Relaxed crystal structures

MgHf2Ni9 (P4/mmm), relaxed in r2SCAN:
{"group": "P4/mmm", "cell": {"a": 3.666, "c": 10.931}, "sites": [["Mg", "1a", 0, 0, 0], ["Hf", "2g", 0, 0, 0.3285], ["Ni", "1c", 0.5, 0.5, 0], ["Ni", "2e", 0, 0.5, 0.5], ["Ni", "2h", 0.5, 0.5, 0.3322], ["Ni", "4i", 0, 0.5, 0.1617]]}

MgHf2Ni9 (R-3m), relaxed in r2SCAN:
{"group": "R-3m", "cell": {"a": 5.205, "c": 18.892}, "sites": [["Mg", "3a", 0, 0, 0], ["Hf", "6c", 0, 0, 0.2188], ["Ni", "9e", 0.5, 0, 0], ["Ni", "18h", 0.4888, 0.5112, 0.2235]]}

HfNi2B2 (I4/mmm), relaxed in r2SCAN:
{"group": "I4/mmm", "cell": {"a": 3.405, "c": 8.692}, "sites": [["Hf", "2a", 0, 0, 0], ["Ni", "4d", 0, 0.5, 0.25], ["B", "4e", 0, 0, 0.3987]]}
